Relaxed point defects in GeIn2TeSe (P3m1)

Each is one defect in a periodic cell, named by the atoms that it adds and removes. Nearby atoms may have rearranged, and its site needn't be the most stable one. Unless it was free, the lattice is the bulk crystal's, which may come from another functional.

Se in place of one In atom (Ge14In27Se15Te14, charge -2, atomic moments summing to 0.6 μB), loosely relaxed in r2SCAN+rVV10:
70
Lattice="8.2542 7.1484 0 10.3178 -3.5742 0 4.1271 0 -20.6952" pbc="T T T"
Ge 14.399 -1.135 -20.581
Ge 10.281 -1.194 -20.286
Ge 12.36 2.361 -20.312
Ge 16.442 2.348 -20.246
Ge 8.155 2.38 -20.22
Ge 20.61 2.375 -20.205
Ge 14.385 5.987 -20.23
Se 14.947 -0.732 -18.329
In 10.435 -1.272 -17.672
In 12.39 2.214 -17.682
In 16.32 2 -17.614
In 7.999 2.408 -17.558
In 14.349 6.028 -17.58
In 10.437 5.976 -17.547
Te 12.676 -0.23 -16.368
Te 10.32 3.454 -16.306
Te 14.398 3.536 -16.262
Te 18.471 3.459 -16.315
Te 8.343 -0.068 -16.243
Te 4.136 -0.01 -16.01
Te 16.709 0.029 -15.649
Se 6.21 -1.158 -12.96
Se 10.333 -1.178 -12.972
Se 12.389 2.396 -12.97
Se 10.304 5.963 -12.977
Se 14.43 -1.161 -12.92
Se 8.282 2.362 -12.897
Se 16.5 2.421 -12.939
In 4.12 -0.001 -11.784
In 16.519 0.019 -11.758
In 18.582 3.589 -11.754
In 8.286 -0.023 -11.711
In 12.368 0.024 -11.736
In 10.344 3.587 -11.748
In 14.44 3.611 -11.749
In 4.129 0.013 -8.987
In 6.192 3.604 -8.964
In 10.322 3.598 -8.959
In 14.426 3.601 -8.957
In 18.564 3.607 -8.958
In 8.257 0.002 -8.924
In 12.367 0.029 -8.945
Se 14.446 -1.171 -7.762
Se 10.317 5.994 -7.756
Se 6.173 -1.166 -7.727
Se 10.324 -1.169 -7.704
Se 8.251 2.414 -7.743
Se 12.372 2.411 -7.722
Se 16.498 2.417 -7.742
Te 10.296 3.701 -4.573
Te 4.153 0.005 -4.533
Te 8.21 0.035 -4.481
Te 12.407 0.032 -4.527
Te 6.174 3.606 -4.452
Te 14.385 3.589 -4.451
Te 18.542 3.594 -4.508
In 2.083 1.193 -3.078
In 10.322 1.299 -3.145
In 8.228 -2.372 -3.017
In 6.144 1.216 -2.962
In 8.249 4.798 -2.974
In 14.427 1.201 -2.943
In 12.328 4.803 -2.948
Ge 10.291 1.285 -0.556
Ge 2.047 1.2 -0.473
Ge 8.196 -2.395 -0.407
Ge 6.128 1.226 -0.337
Ge 14.413 1.216 -0.321
Ge 8.227 4.793 -0.348
Ge 12.327 4.782 -0.308

Se in place of one Ge atom (Ge13In28Se15Te14, charge -2), relaxed in r2SCAN+rVV10:
70
Lattice="8.2542 7.1484 0 10.3178 -3.5742 0 4.1271 0 -20.6952" pbc="T T T"
Ge 6.123 1.115 -20.636
Ge 10.153 -1.202 -20.296
Ge 16.486 2.245 -20.284
Ge 12.225 2.507 -20.275
Ge 20.613 2.465 -20.266
Ge 8.297 2.345 -20.202
Ge 14.495 5.796 -20.212
In 15.073 -1.606 -18.154
In 10.417 -1.315 -17.706
In 12.464 2.239 -17.678
In 16.528 2.164 -17.638
In 8.376 2.347 -17.582
In 14.493 5.716 -17.583
In 10.448 5.875 -17.622
Te 12.754 -0.315 -16.636
Te 8.364 -0.125 -16.22
Te 18.604 3.444 -16.236
Te 4.236 -0.144 -16.104
Te 16.626 -0.143 -16.06
Te 14.508 3.347 -16.095
Te 10.478 3.46 -16.123
Se 10.355 -1.158 -12.978
Se 6.195 -1.13 -12.952
Se 8.249 2.434 -12.954
Se 14.442 -1.132 -12.944
Se 12.378 2.404 -12.918
Se 16.52 2.437 -12.926
Se 10.327 6.002 -12.947
In 8.288 0.034 -11.766
In 4.133 0.049 -11.74
In 12.383 0.019 -11.713
In 16.509 0.044 -11.74
In 10.313 3.612 -11.745
In 14.449 3.629 -11.737
In 18.591 3.623 -11.727
In 8.249 0.037 -8.965
In 10.31 3.642 -8.957
In 12.378 0.046 -8.924
In 4.134 0.063 -8.941
In 6.177 3.637 -8.948
In 14.438 3.632 -8.941
In 18.567 3.654 -8.932
Se 8.243 2.441 -7.766
Se 6.188 -1.131 -7.721
Se 10.31 -1.11 -7.707
Se 14.444 -1.13 -7.714
Se 12.361 2.441 -7.744
Se 16.506 2.444 -7.729
Se 10.314 6.033 -7.746
Te 14.325 3.553 -4.622
Te 10.259 3.717 -4.628
Te 8.181 0.071 -4.525
Te 6.169 3.63 -4.461
Te 4.051 0.049 -4.445
Te 12.344 -0.021 -4.414
Te 18.603 3.681 -4.421
In 8.125 -2.39 -3.182
In 10.269 1.341 -3.156
In 6.122 1.225 -3.004
In 14.404 1.237 -2.995
In 8.245 4.837 -3.007
In 12.335 4.773 -3.039
In 2.048 1.237 -2.663
Ge 7.9 -2.383 -0.586
Ge 10.126 1.525 -0.56
Ge 14.449 1.135 -0.36
Ge 6.146 1.204 -0.385
Ge 12.352 4.614 -0.402
Ge 8.208 4.869 -0.379
Se 9.932 -0.945 -0.336

Se in place of one Ge atom (Ge13In28Se15Te14, charge +1, atomic moments summing to 0.5 μB), relaxed in r2SCAN+rVV10:
70
Lattice="8.2542 7.1484 0 10.3178 -3.5742 0 4.1271 0 -20.6952" pbc="T T T"
Ge 10.299 -1.18 -20.265
Se 14.432 -1.233 -20.338
Ge 8.307 2.368 -20.28
Ge 12.324 2.422 -20.271
Ge 16.556 2.37 -20.274
Ge 20.615 2.354 -20.274
Ge 14.478 5.865 -20.29
In 8.302 2.347 -17.666
In 12.379 2.406 -17.661
In 16.527 2.394 -17.661
In 20.607 2.35 -17.658
In 14.486 5.918 -17.675
In 10.304 -1.223 -17.648
In 14.436 -1.218 -17.603
Te 4.138 -0.055 -16.225
Te 8.254 -0.022 -16.169
Te 12.371 -0.003 -16.21
Te 16.529 -0.024 -16.238
Te 14.455 3.544 -16.178
Te 10.321 3.554 -16.154
Te 18.578 3.553 -16.156
Se 6.179 -1.17 -12.95
Se 14.439 -1.173 -12.951
Se 10.311 -1.172 -12.948
Se 8.243 2.405 -12.947
Se 12.374 2.4 -12.949
Se 16.503 2.398 -12.947
Se 10.314 5.977 -12.949
In 4.12 0.016 -11.731
In 8.246 0.014 -11.739
In 12.377 0.01 -11.735
In 16.498 0.013 -11.727
In 10.311 3.588 -11.738
In 14.439 3.588 -11.738
In 18.567 3.586 -11.736
In 4.121 0.016 -8.938
In 8.248 0.013 -8.947
In 12.376 0.016 -8.942
In 6.182 3.588 -8.934
In 10.313 3.587 -8.945
In 14.439 3.589 -8.945
In 18.567 3.587 -8.943
Se 6.186 -1.172 -7.73
Se 10.311 -1.172 -7.734
Se 14.435 -1.171 -7.723
Se 8.25 2.402 -7.732
Se 12.376 2.403 -7.729
Se 16.502 2.405 -7.728
Se 10.311 5.975 -7.73
Te 4.137 0.001 -4.504
Te 8.263 0.019 -4.509
Te 12.38 -0.002 -4.482
Te 6.197 3.578 -4.514
Te 10.325 3.581 -4.498
Te 14.45 3.573 -4.527
Te 18.584 3.572 -4.509
In 8.266 -2.376 -3.081
In 2.068 1.178 -3.038
In 6.192 1.195 -3.039
In 10.318 1.193 -3.028
In 14.46 1.194 -3.043
In 8.254 4.758 -3.029
In 12.4 4.757 -3.038
Ge 8.087 -2.458 -0.459
Ge 2.22 1.075 -0.419
Ge 6.21 1.201 -0.423
Ge 14.446 1.179 -0.425
Ge 10.297 1.37 -0.404
Ge 12.431 4.732 -0.421
Ge 8.245 4.803 -0.409

Se in place of one Ge atom (Ge13In28Se15Te14, charge -1, atomic moments summing to 0.6 μB), loosely relaxed in r2SCAN+rVV10:
70
Lattice="8.2542 7.1484 0 10.3178 -3.5742 0 4.1271 0 -20.6952" pbc="T T T"
Ge 6.225 1.106 -20.572
Ge 10.13 -1.189 -20.287
Ge 16.478 2.265 -20.305
Ge 12.248 2.51 -20.264
Ge 20.616 2.467 -20.269
Ge 8.365 2.365 -20.197
Ge 14.489 5.787 -20.193
In 15.038 -1.634 -18.218
In 10.409 -1.316 -17.701
In 16.531 2.202 -17.67
In 12.481 2.26 -17.671
In 8.454 2.343 -17.586
In 14.534 5.712 -17.567
In 10.441 5.868 -17.63
Te 12.771 -0.316 -16.684
Te 16.603 -0.176 -16.208
Te 4.25 -0.119 -16.163
Te 8.38 -0.114 -16.202
Te 18.606 3.438 -16.239
Te 14.526 3.348 -16.087
Te 10.501 3.476 -16.098
Se 6.199 -1.141 -12.954
Se 10.344 -1.148 -12.974
Se 14.45 -1.135 -12.962
Se 8.253 2.434 -12.951
Se 10.328 6.011 -12.953
Se 12.387 2.41 -12.932
Se 16.524 2.43 -12.942
In 8.278 0.035 -11.756
In 12.391 0.022 -11.729
In 16.507 0.042 -11.737
In 4.138 0.053 -11.746
In 10.321 3.619 -11.749
In 14.455 3.617 -11.741
In 18.587 3.624 -11.735
In 8.253 0.048 -8.956
In 10.308 3.639 -8.957
In 12.379 0.038 -8.937
In 4.124 0.068 -8.948
In 6.177 3.634 -8.942
In 14.443 3.629 -8.944
In 18.571 3.642 -8.937
Se 8.245 2.444 -7.752
Se 12.365 2.435 -7.752
Se 6.181 -1.128 -7.735
Se 10.311 -1.122 -7.714
Se 14.443 -1.13 -7.711
Se 16.51 2.447 -7.725
Se 10.318 6.027 -7.738
Te 8.15 0.053 -4.556
Te 14.309 3.542 -4.615
Te 10.244 3.7 -4.629
Te 6.158 3.623 -4.479
Te 3.981 0.081 -4.352
Te 18.588 3.681 -4.376
Te 12.325 -0.063 -4.337
In 8.094 -2.387 -3.174
In 10.224 1.323 -3.175
In 6.127 1.229 -3.013
In 14.409 1.227 -2.992
In 8.229 4.813 -3.01
In 12.315 4.761 -3.048
In 1.963 1.227 -2.573
Ge 7.884 -2.367 -0.576
Ge 10.13 1.526 -0.58
Ge 6.188 1.205 -0.402
Ge 14.457 1.161 -0.364
Ge 12.342 4.637 -0.422
Ge 8.212 4.87 -0.384
Se 9.899 -0.932 -0.226

Ge in place of one In atom (Ge33In63Se32Te32, charge +1), relaxed in r2SCAN+rVV10:
160
Lattice="16.5084 0 0 8.2542 14.2967 0 0 0 20.6952" pbc="T T T"
Ge 4.158 2.372 0.389
Ge 8.258 2.376 0.414
Ge 12.358 2.37 0.387
Ge 16.513 2.37 0.427
Ge 6.196 5.949 0.406
Ge 10.311 5.947 0.405
Ge 14.427 5.968 0.387
Ge 18.586 5.969 0.39
Ge 8.258 9.51 0.408
Ge 12.378 9.513 0.414
Ge 16.509 9.523 0.402
Ge 20.643 9.512 0.416
Ge 10.337 13.065 0.39
Ge 14.452 13.092 0.402
Ge 18.577 13.091 0.401
Ge 22.695 13.062 0.391
In 4.185 2.325 2.994
In 12.335 2.316 2.99
In 8.259 2.362 3.039
Ge 16.511 2.362 2.96
In 6.198 5.939 3.023
In 10.31 5.936 3.022
In 14.448 6.001 2.992
In 18.558 6.002 2.994
In 8.259 9.5 3.025
In 12.387 9.509 3.04
In 16.507 9.524 3.023
In 20.637 9.504 3.042
In 10.387 13.057 2.995
In 14.463 13.078 3.024
In 18.562 13.072 3.022
In 22.647 13.057 2.996
Te 16.518 0.115 4.313
Te 14.563 3.49 4.312
Te 18.461 3.49 4.313
Te 6.179 3.563 4.519
Te 10.346 3.561 4.515
Te 4.125 7.102 4.519
Te 8.256 7.128 4.515
Te 12.385 7.108 4.516
Te 16.502 7.136 4.513
Te 6.209 10.714 4.517
Te 10.308 10.715 4.518
Te 14.446 10.705 4.513
Te 18.576 10.7 4.509
Te 12.394 14.279 4.514
Te 16.515 14.28 4.509
Te 20.633 14.271 4.513
Se 4.116 2.393 7.738
Se 8.252 2.386 7.749
Se 12.389 2.392 7.74
Se 16.506 2.386 7.747
Se 14.441 5.949 7.741
Se 18.57 5.95 7.741
Se 20.634 9.535 7.749
Se 10.306 13.113 7.74
Se 22.709 13.112 7.74
Se 6.189 5.961 7.75
Se 10.315 5.96 7.75
Se 8.253 9.533 7.75
Se 12.38 9.534 7.75
Se 16.507 9.533 7.752
Se 14.442 13.11 7.752
Se 18.572 13.109 7.751
In 4.119 0.009 8.953
In 8.253 0.005 8.963
In 12.387 0.007 8.954
In 16.508 0.009 8.968
In 6.185 3.578 8.958
In 10.32 3.577 8.959
In 14.447 3.576 8.969
In 18.566 3.576 8.968
In 12.381 7.15 8.96
In 16.506 7.146 8.955
In 8.253 7.152 8.965
In 20.631 7.15 8.959
In 10.316 10.73 8.959
In 14.443 10.727 8.963
In 18.571 10.726 8.963
In 22.699 10.729 8.96
In 4.122 0.008 11.749
In 12.388 0.008 11.749
In 16.51 7.148 11.75
In 8.256 0.007 11.756
In 16.51 0.006 11.76
In 6.188 3.578 11.752
In 10.322 3.578 11.752
In 14.447 3.578 11.76
In 18.572 3.579 11.76
In 8.255 7.153 11.755
In 12.384 7.151 11.753
In 20.634 7.151 11.752
In 10.318 10.73 11.752
In 14.445 10.726 11.756
In 18.574 10.727 11.756
In 22.701 10.73 11.753
Se 4.126 2.387 12.968
Se 8.254 2.392 12.963
Se 12.383 2.387 12.969
Se 16.509 2.388 12.973
Se 6.189 5.961 12.963
Se 10.319 5.96 12.963
Se 14.446 5.962 12.968
Se 18.571 5.962 12.969
Se 8.255 9.538 12.963
Se 12.379 9.534 12.963
Se 16.509 9.53 12.964
Se 20.639 9.534 12.963
Se 10.319 13.111 12.968
Se 14.439 13.114 12.961
Se 18.579 13.114 12.962
Se 22.699 13.112 12.968
Te 0.006 0.001 16.231
Te 2.062 3.569 16.232
Te 6.195 3.572 16.209
Te 10.319 3.57 16.207
Te 14.452 3.567 16.23
Te 4.136 7.145 16.207
Te 8.259 7.143 16.209
Te 12.385 7.14 16.204
Te 6.199 10.715 16.206
Te 10.327 10.713 16.208
Te 14.457 10.72 16.181
Te 18.574 10.722 16.185
Te 16.513 14.284 16.181
Te 4.113 0.007 16.254
Te 12.409 0.005 16.256
Te 16.515 7.118 16.255
In 2.046 1.204 17.72
In 6.218 1.19 17.673
In 10.305 1.188 17.672
In 14.478 1.202 17.72
In 16.512 4.733 17.721
In 4.14 4.769 17.686
In 8.259 4.765 17.681
In 12.377 4.765 17.683
In 6.2 8.337 17.682
In 10.324 8.333 17.68
In 14.44 8.352 17.67
In 18.589 8.354 17.674
In 8.265 11.901 17.684
In 12.4 11.894 17.673
In 16.515 11.911 17.671
In 20.637 11.892 17.675
Ge 6.216 1.176 20.291
Ge 10.307 1.174 20.29
Ge 4.139 4.761 20.306
Ge 8.257 4.755 20.301
Ge 12.375 4.759 20.302
Ge 6.197 8.33 20.302
Ge 10.323 8.328 20.3
Ge 14.447 8.349 20.289
Ge 18.579 8.349 20.292
Ge 8.265 11.89 20.303
Ge 12.406 11.89 20.291
Ge 16.517 11.905 20.298
Ge 20.631 11.887 20.293
Ge 2.087 1.17 20.353
Ge 14.437 1.167 20.353
Ge 16.51 4.774 20.352

Te in place of one Ge atom (Ge31In64Se32Te33, charge +2), relaxed in r2SCAN+rVV10:
160
Lattice="16.5084 0 0 8.2542 14.2967 0 0 0 20.6952" pbc="T T T"
Ge 8.288 2.372 0.399
Ge 12.359 2.374 0.4
Ge 6.224 5.949 0.401
Ge 10.325 5.929 0.393
Ge 14.423 5.951 0.405
Ge 18.582 5.968 0.411
Ge 8.26 9.469 0.401
Ge 12.39 9.466 0.403
Ge 16.518 9.51 0.396
Ge 20.648 9.514 0.398
Ge 14.478 13.067 0.407
Ge 18.584 13.083 0.396
Ge 22.693 13.076 0.409
Ge 4.353 2.487 0.462
Ge 16.3 2.502 0.466
Ge 10.335 12.817 0.463
In 8.279 2.347 3.017
In 12.371 2.348 3.018
In 6.203 5.947 3.02
In 10.325 5.925 3.014
In 14.451 5.945 3.023
In 18.584 5.962 3.027
In 8.246 9.487 3.02
In 12.403 9.486 3.022
In 16.522 9.505 3.015
In 20.639 9.507 3.017
In 14.481 13.059 3.023
In 18.579 13.072 3.015
In 22.68 13.061 3.025
In 4.139 2.353 3.086
In 16.514 2.36 3.089
In 10.327 13.068 3.088
Te 2.076 3.572 4.5
Te 6.219 3.558 4.488
Te 10.325 3.554 4.501
Te 14.431 3.558 4.492
Te 4.144 7.126 4.502
Te 8.272 7.115 4.502
Te 12.382 7.114 4.502
Te 16.515 7.125 4.499
Te 6.201 10.692 4.501
Te 10.326 10.668 4.491
Te 14.452 10.689 4.497
Te 18.58 10.698 4.497
Te 8.245 14.26 4.497
Te 12.411 14.257 4.499
Te 16.52 14.274 4.498
Te 20.639 14.275 4.498
Se 4.128 2.386 7.747
Se 8.253 2.388 7.746
Se 12.38 2.388 7.746
Se 16.506 2.387 7.747
Se 6.191 5.959 7.747
Se 10.316 5.96 7.746
Se 14.442 5.959 7.747
Se 18.571 5.959 7.747
Se 8.254 9.534 7.746
Se 12.378 9.533 7.746
Se 16.506 9.534 7.745
Se 20.635 9.534 7.745
Se 10.317 13.107 7.747
Se 14.443 13.108 7.747
Se 18.57 13.109 7.745
Se 22.698 13.109 7.747
In 4.127 0.004 8.957
In 8.254 0.005 8.958
In 12.379 0.005 8.957
In 16.507 0.004 8.957
In 6.192 3.579 8.961
In 10.317 3.579 8.959
In 14.442 3.579 8.96
In 18.571 3.578 8.957
In 8.254 7.152 8.959
In 12.379 7.151 8.959
In 16.506 7.153 8.958
In 20.636 7.153 8.958
In 10.317 10.724 8.96
In 14.443 10.724 8.958
In 18.57 10.727 8.957
In 22.698 10.725 8.958
In 0.002 0.004 11.746
In 4.129 0.004 11.746
In 8.259 0.007 11.749
In 12.38 0.007 11.749
In 2.065 3.578 11.747
In 4.132 7.153 11.75
In 16.507 7.153 11.75
In 6.193 10.723 11.749
In 14.446 10.723 11.749
In 18.573 10.726 11.749
In 6.194 3.579 11.752
In 10.32 3.58 11.752
In 14.444 3.58 11.752
In 8.257 7.151 11.751
In 12.381 7.151 11.751
In 10.319 10.724 11.751
Se 4.127 2.386 12.963
Se 8.256 2.388 12.965
Se 12.382 2.388 12.965
Se 16.511 2.386 12.962
Se 6.191 5.962 12.965
Se 10.319 5.962 12.966
Se 14.446 5.962 12.965
Se 18.573 5.961 12.959
Se 8.255 9.535 12.965
Se 12.382 9.535 12.965
Se 16.51 9.535 12.964
Se 20.636 9.535 12.964
Se 10.318 13.111 12.962
Se 14.446 13.109 12.958
Se 18.573 13.109 12.963
Se 22.7 13.11 12.958
Te 6.202 3.562 16.176
Te 10.327 3.558 16.173
Te 14.449 3.565 16.174
Te 18.58 3.656 16.174
Te 8.26 7.134 16.173
Te 12.392 7.135 16.174
Te 4.139 7.152 16.175
Te 16.52 7.153 16.177
Te 6.186 10.699 16.177
Te 10.324 10.7 16.174
Te 14.47 10.7 16.174
Te 18.584 10.71 16.181
Te 12.472 14.229 16.174
Te 24.693 14.236 16.173
Te 16.536 14.275 16.174
Te 20.633 14.276 16.178
In 2.077 1.179 17.333
In 6.253 1.199 17.652
In 10.33 1.187 17.656
In 14.407 1.205 17.657
In 4.184 4.787 17.655
In 8.28 4.76 17.653
In 12.378 4.761 17.653
In 16.472 4.786 17.654
In 6.21 8.323 17.656
In 10.327 8.307 17.653
In 14.449 8.323 17.654
In 18.587 8.334 17.659
In 8.26 11.845 17.655
In 12.394 11.839 17.653
In 16.525 11.9 17.656
In 20.644 11.901 17.659
Ge 6.27 1.138 20.267
Te 2.068 1.163 20.257
Ge 10.329 1.162 20.274
Ge 14.39 1.151 20.271
Ge 8.271 4.747 20.273
Ge 12.387 4.747 20.273
Ge 4.144 4.823 20.269
Ge 16.514 4.829 20.267
Ge 6.193 8.322 20.275
Ge 10.329 8.306 20.273
Ge 14.467 8.323 20.272
Ge 18.588 8.342 20.278
Ge 8.21 11.842 20.271
Ge 12.459 11.84 20.267
Ge 16.537 11.888 20.276
Ge 20.642 11.893 20.279

In in place of one Te atom (Ge32In65Se32Te31, charge +3), relaxed in r2SCAN+rVV10:
160
Lattice="16.5084 0 0 8.2542 14.2967 0 0 0 20.6952" pbc="T T T"
Ge 16.519 2.348 0.24
Ge 10.289 13.133 0.245
Ge 22.762 13.128 0.242
Ge 4.157 2.4 0.385
Ge 8.263 2.395 0.401
Ge 12.374 2.397 0.384
Ge 6.211 5.954 0.405
Ge 10.326 5.952 0.403
Ge 14.443 5.951 0.422
Ge 18.601 5.957 0.421
Ge 8.276 9.506 0.389
Ge 12.388 9.521 0.419
Ge 16.528 9.538 0.429
Ge 20.67 9.524 0.42
Ge 14.462 13.125 0.425
Ge 18.589 13.123 0.418
In 16.516 2.355 2.876
In 10.183 13.156 2.907
In 22.887 13.161 2.903
In 4.154 2.392 3
In 8.261 2.382 3.021
In 12.374 2.373 3.001
In 6.21 5.942 3.025
In 10.331 5.938 3.024
In 14.465 5.951 3.045
In 18.572 5.96 3.044
In 8.276 9.497 3.011
In 12.4 9.541 3.042
In 16.526 9.526 3.05
In 20.657 9.552 3.041
In 14.439 13.088 3.047
In 18.603 13.083 3.039
Te 20.806 14.267 4.444
Te 8.272 0.004 4.513
Te 2.01 3.469 4.475
Te 14.514 3.465 4.472
Te 6.191 3.559 4.515
Te 10.339 3.554 4.508
Te 4.151 7.146 4.514
Te 8.272 7.144 4.512
Te 12.384 7.142 4.517
Te 16.518 7.135 4.533
Te 14.455 10.722 4.532
Te 18.596 10.722 4.533
Te 6.272 10.832 4.465
Te 10.28 10.826 4.467
Te 12.246 14.29 4.452
In 16.519 0.098 5.696
Se 4.133 2.397 7.737
Se 8.247 2.393 7.739
Se 12.362 2.395 7.737
Se 6.189 5.961 7.737
Se 10.307 5.959 7.736
Se 14.44 5.951 7.741
Se 18.565 5.952 7.745
Se 8.25 9.522 7.731
Se 12.364 9.545 7.74
Se 16.504 9.537 7.747
Se 20.642 9.547 7.745
Se 14.423 13.117 7.744
Se 18.579 13.116 7.744
Se 16.501 2.281 7.846
Se 10.217 13.167 7.817
Se 22.781 13.163 7.818
In 4.141 0.038 8.967
In 8.248 0.014 8.955
In 12.354 0.036 8.969
In 2.108 3.593 8.976
In 6.203 3.592 8.967
In 10.293 3.59 8.966
In 14.387 3.593 8.974
In 8.249 7.135 8.963
In 4.13 7.152 8.955
In 12.367 7.15 8.954
In 16.501 7.155 8.962
In 6.205 10.692 8.966
In 10.297 10.692 8.963
In 14.438 10.729 8.959
In 18.568 10.731 8.962
In 24.75 14.285 9.257
In 12.37 7.152 11.749
In 4.121 0.005 11.769
In 8.251 0.014 11.75
In 12.376 0.005 11.771
In 6.197 3.589 11.762
In 10.301 3.588 11.762
In 14.438 3.586 11.777
In 18.567 3.586 11.778
In 8.25 7.144 11.759
In 4.13 7.152 11.75
In 16.504 7.162 11.756
In 10.316 10.733 11.766
In 14.448 10.726 11.753
In 18.563 10.726 11.756
In 22.694 10.733 11.768
In 16.503 0.004 12.011
Se 4.124 2.39 12.966
Se 8.248 2.387 12.977
Se 12.372 2.391 12.968
Se 16.502 2.445 13.037
Se 6.185 5.966 12.977
Se 10.315 5.966 12.976
Se 14.436 5.969 12.966
Se 18.57 5.969 12.966
Se 8.252 9.538 12.959
Se 12.378 9.537 12.958
Se 16.504 9.539 12.98
Se 20.633 9.536 12.96
Se 10.362 13.083 13.04
Se 14.441 13.112 12.959
Se 18.566 13.113 12.964
Se 22.644 13.085 13.042
Te 0.016 0.011 16.211
Te 12.371 -0.001 16.198
Te 6.199 3.583 16.193
Te 10.334 3.583 16.191
Te 14.461 3.618 16.197
Te 18.584 3.618 16.195
Te 8.273 7.157 16.19
Te 12.41 7.161 16.193
Te 16.53 7.179 16.246
Te 20.647 7.171 16.196
Te 10.372 10.71 16.202
Te 18.59 10.737 16.248
Te 22.692 10.716 16.191
Te 12.419 14.292 16.201
Te 16.52 14.295 16.193
Te 14.469 10.73 16.258
In 2.106 1.224 17.612
In 14.435 1.222 17.608
In 8.277 11.888 17.598
In 6.223 1.209 17.671
In 10.312 1.209 17.67
In 4.154 4.795 17.668
In 8.269 4.776 17.659
In 12.383 4.788 17.668
In 16.525 4.781 17.686
In 6.212 8.333 17.672
In 10.342 8.324 17.671
In 14.45 8.34 17.713
In 18.608 8.351 17.71
In 12.392 11.933 17.702
In 16.531 11.943 17.71
In 20.67 11.932 17.691
Ge 2.115 1.223 20.234
Ge 14.424 1.219 20.232
Ge 8.278 11.871 20.225
Ge 6.215 1.2 20.291
Ge 10.322 1.2 20.291
Ge 4.151 4.781 20.289
Ge 8.272 4.772 20.285
Ge 12.392 4.778 20.289
Ge 16.525 4.799 20.323
Ge 6.213 8.332 20.292
Ge 10.345 8.331 20.291
Ge 14.47 8.344 20.333
Ge 18.596 8.349 20.33
Ge 12.414 11.911 20.345
Ge 16.529 11.923 20.33
Ge 20.648 11.912 20.333
